Relaxed structures from a DFT study of the etch step (*N)SiF3 + H(g) → *NH + SiF3(g) (H• breaking the last Si-N back bond, from the N side; once the site has reacted with 2 HF; the site also has a dative bond to *NH2) on β-Si3N4(0001) with 6.0 NH2 and 6.0 NH per nm²

They can include metastable forms and reference structures, such as a clean host or a free molecule. Learned potentials proposed many of the starting structures, and made any amorphous part.

A slab (H46N68Si44), relaxed in r2SCAN+rVV10 with the first 60 atoms held:
158
Lattice="13.1581 0 0 -6.5791 11.3953 0 0 0 22.5" pbc="T T F"
H 10.91 0.98 6
H 6.86 1.36 6
H 1.97 1.46 6
H 4.33 4.77 6
H 0.28 5.16 6
H 8.55 5.26 6
H -2.25 8.57 6
H 6.86 8.96 6
H 1.97 9.06 6
H 4.55 1.87 6.36
H -0.66 2.73 6.36
H 9.27 3 6.36
H -2.03 5.66 6.36
H 5.92 6.52 6.36
H 2.69 6.8 6.36
H 4.55 9.46 6.36
H -0.66 10.32 6.36
H -3.89 10.6 6.36
N 8.77 0 7.2
Si 10.49 0.21 7.2
Si 7.73 1.38 7.2
Si 1.52 2.21 7.2
N -0.2 2.39 7.2
N 4.61 2.43 7.2
N 8.75 2.78 7.2
N 2.19 3.8 7.2
Si 3.91 4.01 7.2
Si 1.15 5.18 7.2
Si 8.1 6.01 7.2
N -1.97 6.22 7.2
N 6.38 6.19 7.2
N 2.17 6.58 7.2
N 8.768 7.6 7.2
Si -2.67 7.81 7.2
Si 7.73 8.98 7.2
Si 1.52 9.8 7.2
N -0.2 9.99 7.2
N 4.61 10.02 7.2
N -4.41 10.38 7.2
N 4.39 0 8.65
N 10.98 1.02 8.65
N 1.97 1.37 8.65
N 6.78 1.41 8.65
Si 5.06 1.59 8.65
Si -1.15 2.42 8.65
Si 9.25 3.59 8.65
N -2.19 3.8 8.65
N 4.41 4.82 8.65
N 0.2 5.2 8.65
N 8.55 5.17 8.65
Si -1.52 5.39 8.65
Si 5.43 6.22 8.65
Si 2.67 7.38 8.65
N 4.39 7.6 8.65
N -2.17 8.62 8.65
N 1.97 8.97 8.65
N 6.78 9 8.65
Si 5.06 9.19 8.65
Si -1.15 10.02 8.65
Si -3.91 11.18 8.65
N 8.769 0.007 10.13
Si 10.49 0.203 10.103
Si 7.738 1.398 10.102
Si 1.501 2.214 10.09
N -0.224 2.392 10.103
N 4.63 2.419 10.097
N 8.762 2.799 10.1
Si 3.92 4.002 10.112
Si 1.159 5.187 10.114
Si 8.088 6.002 10.104
N -1.954 6.213 10.098
N 6.364 6.19 10.094
N 2.182 6.591 10.1
N 8.774 7.59 10.132
Si -2.664 7.796 10.102
Si 7.737 8.976 10.102
Si 1.511 9.811 10.1
N -0.214 9.985 10.095
N 4.618 10.014 10.096
N -4.387 10.362 10.089
N 2.198 3.801 10.156
N 2.027 1.33 11.442
Si 5.073 1.574 11.547
Si -3.886 11.163 11.543
N 10.981 1.004 11.558
N 6.793 1.426 11.559
Si -1.163 2.405 11.575
Si 9.255 3.606 11.563
N 4.423 4.802 11.572
N 0.224 5.222 11.579
N 8.542 5.18 11.56
Si -1.498 5.389 11.564
Si 5.423 6.216 11.556
Si 2.674 7.412 11.553
N 4.393 7.605 11.647
N -2.168 8.601 11.556
N 1.962 8.983 11.552
N 6.802 9.029 11.562
Si 5.081 9.195 11.559
Si -1.147 9.991 11.559
N -2.181 3.802 11.665
N -2.17 11.376 11.662
H 2.416 1.961 12.131
N 4.493 2.435 12.913
N 8.752 2.73 12.943
N 6.44 6.246 12.925
N -2.03 6.258 12.937
N 2.176 6.563 12.948
N -0.149 9.989 12.945
N 4.568 10.063 12.941
Si 10.466 0.234 13.026
Si 7.723 1.367 13.016
N -0.228 2.341 12.989
Si 8.129 6.031 13.013
Si -2.679 7.836 13.024
Si 7.725 8.99 13.032
Si 1.545 9.801 13.021
N -4.421 10.372 12.966
H 0.456 1.614 13.125
Si 3.946 4.053 13.063
Si 1.135 5.211 13.059
N 8.759 0 13.175
N -4.382 7.624 13.185
N 2.257 3.951 13.359
H 1.856 3.037 13.488
H 9.507 2.67 13.627
H -2.462 5.624 13.609
H 2.931 6.533 13.63
H 6.093 6.915 13.612
H 4.177 9.427 13.635
H -0.509 10.646 13.635
H 4.291 1.811 13.685
H -0.299 3.052 13.705
H -3.688 10.345 13.673
N 6.713 1.324 14.427
N 0.101 5.12 14.437
N 8.683 5.198 14.424
N -2.231 8.727 14.438
N 6.72 8.896 14.437
N 2.113 8.991 14.44
N 10.827 1.111 14.471
H 8.392 4.239 14.547
N 4.511 4.896 14.45
H -0.632 5.806 14.537
H 6.155 2.149 14.605
H 5.487 5.115 14.568
H 1.785 8.05 14.604
H -1.247 8.886 14.594
H 6.078 9.662 14.588
H 11.771 1.41 14.651
H 10.375 0.75 15.299
H 7.217 1.062 15.264
H 4.038 4.686 15.316
H 0.588 4.955 15.306
H 8.616 5.724 15.283
H -2.69 8.409 15.281
H 7.23 8.683 15.283
H 2.066 9.55 15.281

A slab (H46N68Si44), relaxed in r2SCAN+rVV10 with the first 60 atoms held:
158
Lattice="13.1581 0 0 -6.5791 11.3953 0 0 0 22.5" pbc="T T F"
H 10.91 0.98 6
H 6.86 1.36 6
H 1.97 1.46 6
H 4.33 4.77 6
H 0.28 5.16 6
H 8.55 5.26 6
H -2.25 8.57 6
H 6.86 8.96 6
H 1.97 9.06 6
H 4.55 1.87 6.36
H -0.66 2.73 6.36
H 9.27 3 6.36
H -2.03 5.66 6.36
H 5.92 6.52 6.36
H 2.69 6.8 6.36
H 4.55 9.46 6.36
H -0.66 10.32 6.36
H -3.89 10.6 6.36
N 8.77 0 7.2
Si 10.49 0.21 7.2
Si 7.73 1.38 7.2
Si 1.52 2.21 7.2
N -0.2 2.39 7.2
N 4.61 2.43 7.2
N 8.75 2.78 7.2
N 2.19 3.8 7.2
Si 3.91 4.01 7.2
Si 1.15 5.18 7.2
Si 8.1 6.01 7.2
N -1.97 6.22 7.2
N 6.38 6.19 7.2
N 2.17 6.58 7.2
N 8.768 7.6 7.2
Si -2.67 7.81 7.2
Si 7.73 8.98 7.2
Si 1.52 9.8 7.2
N -0.2 9.99 7.2
N 4.61 10.02 7.2
N -4.41 10.38 7.2
N 4.39 0 8.65
N 10.98 1.02 8.65
N 1.97 1.37 8.65
N 6.78 1.41 8.65
Si 5.06 1.59 8.65
Si -1.15 2.42 8.65
Si 9.25 3.59 8.65
N -2.19 3.8 8.65
N 4.41 4.82 8.65
N 0.2 5.2 8.65
N 8.55 5.17 8.65
Si -1.52 5.39 8.65
Si 5.43 6.22 8.65
Si 2.67 7.38 8.65
N 4.39 7.6 8.65
N -2.17 8.62 8.65
N 1.97 8.97 8.65
N 6.78 9 8.65
Si 5.06 9.19 8.65
Si -1.15 10.02 8.65
Si -3.91 11.18 8.65
N 8.769 0.008 10.131
Si 10.49 0.203 10.103
Si 7.737 1.4 10.103
Si 1.502 2.214 10.09
N -0.223 2.394 10.1
N 4.629 2.418 10.096
N 8.763 2.799 10.101
Si 3.919 4.001 10.113
Si 1.158 5.188 10.116
Si 8.087 6.001 10.104
N -1.955 6.212 10.098
N 6.363 6.188 10.095
N 2.181 6.592 10.1
N 8.774 7.588 10.132
Si -2.664 7.796 10.102
Si 7.738 8.974 10.102
Si 1.511 9.811 10.1
N -0.213 9.985 10.095
N 4.618 10.014 10.096
N -4.384 10.358 10.087
N 2.196 3.801 10.157
N 2.02 1.322 11.435
Si 5.068 1.575 11.549
Si -3.887 11.161 11.542
N 10.985 1.003 11.559
N 6.79 1.429 11.56
Si -1.159 2.406 11.569
Si 9.257 3.606 11.563
N 4.42 4.8 11.574
N 0.223 5.227 11.58
N 8.542 5.179 11.56
Si -1.497 5.391 11.564
Si 5.421 6.212 11.558
Si 2.674 7.413 11.554
N 4.393 7.604 11.647
N -2.169 8.602 11.556
N 1.964 8.986 11.553
N 6.803 9.03 11.561
Si 5.082 9.192 11.557
Si -1.147 9.992 11.559
N -2.178 3.801 11.666
N -2.171 11.375 11.663
H 2.354 1.943 12.159
N 4.485 2.434 12.915
N 8.755 2.73 12.944
N 6.44 6.244 12.925
N -2.032 6.26 12.934
N -0.148 9.993 12.945
N 4.57 10.062 12.94
Si 10.466 0.231 13.021
Si 7.722 1.37 13.016
N -0.181 2.367 12.966
Si 8.13 6.031 13.014
N 2.173 6.57 12.95
Si -2.68 7.837 13.023
Si 7.724 8.99 13.033
Si 1.546 9.803 13.021
N -4.424 10.375 12.968
Si 3.93 4.05 13.063
Si 1.128 5.219 13.066
N 8.761 0.004 13.178
H 0.329 1.527 13.196
N -4.383 7.625 13.186
H 1.8 3.051 13.428
N 2.244 3.955 13.366
H 9.507 2.678 13.63
H -2.446 5.626 13.617
H 2.93 6.533 13.629
H 6.092 6.91 13.613
H 4.178 9.427 13.635
H -0.506 10.654 13.632
H 4.259 1.806 13.677
H -0.432 2.957 13.747
H -3.688 10.343 13.672
N 6.71 1.326 14.425
N 4.499 4.9 14.446
N 0.095 5.153 14.447
N 8.682 5.197 14.425
N -2.229 8.729 14.436
N 6.718 8.896 14.438
N 2.114 8.994 14.441
N 10.844 1.1 14.475
H 8.384 4.24 14.55
H 6.135 2.14 14.59
H 5.478 5.111 14.558
H -0.611 5.865 14.556
H 1.792 8.05 14.596
H -1.244 8.894 14.584
H 6.071 9.656 14.59
H 11.8 1.314 14.706
H 10.355 0.738 15.282
H 7.211 1.077 15.268
H 4.033 4.685 15.315
H 0.586 4.971 15.31
H 8.61 5.725 15.284
H -2.678 8.408 15.282
H 7.226 8.68 15.285
H 2.05 9.549 15.284
